Relaxed crystal structures

Li13Mn17O40 (P-1), relaxed in r2SCAN+U:
{"group": "P-1", "cell": {"a": 5.732, "b": 5.755, "c": 23.672, "alpha": 89.99, "beta": 83.46, "gamma": 60.22}, "sites": [["Li", "1a", 0, 0, 0], ["Li", "2i", 0.0539, 0.4801, 0.421], ["Li", "2i", 0.1326, 0.9346, 0.7723], ["Li", "2i", 0.1961, 0.4013, 0.7], ["Li", "2i", 0.2597, 0.8712, 0.6259], ["Li", "2i", 0.35, 0.3252, 0.9708], ["Li", "2i", 0.4519, 0.2733, 0.8216], ["Mn", "1b", 0, 0, 0.5], ["Mn", "1f", 0.5, 0, 0.5], ["Mn", "1h", 0.5, 0.5, 0.5], ["Mn", "2i", 0.1025, 0.7026, 0.1], ["Mn", "2i", 0.1027, 0.1956, 0.1], ["Mn", "2i", 0.2013, 0.3998, 0.2025], ["Mn", "2i", 0.3032, 0.0987, 0.3], ["Mn", "2i", 0.304, 0.5986, 0.3002], ["Mn", "2i", 0.3921, 0.8037, 0.9001], ["Mn", "2i", 0.4068, 0.7993, 0.3977], ["O", "2i", 0.0427, 0.2499, 0.2485], ["O", "2i", 0.0443, 0.7066, 0.2485], ["O", "2i", 0.0555, 0.4726, 0.8518], ["O", "2i", 0.0894, 0.9555, 0.857], ["O", "2i", 0.1298, 0.4349, 0.3412], ["O", "2i", 0.1345, 0.9327, 0.347], ["O", "2i", 0.1884, 0.675, 0.9415], ["O", "2i", 0.1899, 0.1355, 0.9412], ["O", "2i", 0.2115, 0.1203, 0.4536], ["O", "2i", 0.2132, 0.6732, 0.454], ["O", "2i", 0.2707, 0.8658, 0.0587], ["O", "2i", 0.2896, 0.8779, 0.5438], ["O", "2i", 0.2962, 0.3528, 0.0581], ["O", "2i", 0.3375, 0.3207, 0.5482], ["O", "2i", 0.3902, 0.0842, 0.1472], ["O", "2i", 0.3916, 0.526, 0.147], ["O", "2i", 0.4367, 0.0515, 0.6488], ["O", "2i", 0.4366, 0.5083, 0.6476], ["O", "2i", 0.4735, 0.2647, 0.2531], ["O", "2i", 0.4779, 0.7622, 0.2588]]}

LiMnO2 (I41/a), relaxed in r2SCANh:
{"group": "I4_1/a", "origin": 2, "cell": {"a": 6.05, "c": 7.915}, "sites": [["Li", "8c", 0, 0, 0], ["Mn", "8d", 0, 0, 0.5], ["O", "16f", 0.2382, 0.2783, 0.5111]]}

LiMnO2 (P21/c), relaxed in r2SCANh:
{"group": "P2_1/c", "cell": {"a": 5.015, "b": 5.892, "c": 5.031, "beta": 108.2}, "sites": [["Li", "4e", 0.2422, 0.124, 0.4929], ["Mn", "4e", 0.2576, 0.6249, 0.499], ["O", "4e", 0.0359, 0.6455, 0.7497], ["O", "4e", 0.4953, 0.1066, 0.2224]]}

MnO (P63/mmc), relaxed in r2SCAN+U:
{"group": "P6_3/mmc", "cell": {"a": 3.133, "c": 15.517}, "sites": [["Mn", "2a", 0, 0, 0], ["Mn", "4f", "2/3", "1/3", 0.1641], ["O", "4f", "1/3", "2/3", 0.0822], ["O", "2b", 0, 0, 0.25]]}

Mn2O3 (C2/c), relaxed in r2SCAN+U:
{"group": "I2/a", "cell": {"a": 7.025, "b": 5.038, "c": 5.866, "beta": 93.45}, "sites": [["Mn", "8f", 0.3444, 0.0025, 0.2977], ["O", "8f", 0.4039, 0.8397, 0.6736], ["O", "4e", 0.25, 0.224, 0]]}

LiMnO2 (P21/c), relaxed in r2SCAN+U:
{"group": "P2_1/c", "cell": {"a": 4.989, "b": 3.059, "c": 4.996, "beta": 105.91}, "sites": [["Mn", "2a", 0, 0, 0], ["Li", "2d", 0.5, 0, 0.5], ["O", "4e", 0.2286, 0.556, 0.2506]]}

LiMnO2 (I41/a), relaxed in r2SCAN+U:
{"group": "I4_1/a", "origin": 2, "cell": {"a": 11.954, "c": 8.101}, "sites": [["Li", "16f", 0.1206, 0.2559, -0.0002], ["Li", "16f", 0.3751, -0.0052, -0.0051], ["Mn", "16f", 0.1274, 0.0056, -0.0047], ["Mn", "16f", 0.3724, 0.2476, -0.0016], ["O", "16f", 0.0098, 0.1205, 0.9867], ["O", "16f", 0.5146, 0.1305, 0.9891], ["O", "16f", 0.2592, 0.1326, 0.0082], ["O", "16f", 0.2385, 0.386, 0.0165]]}
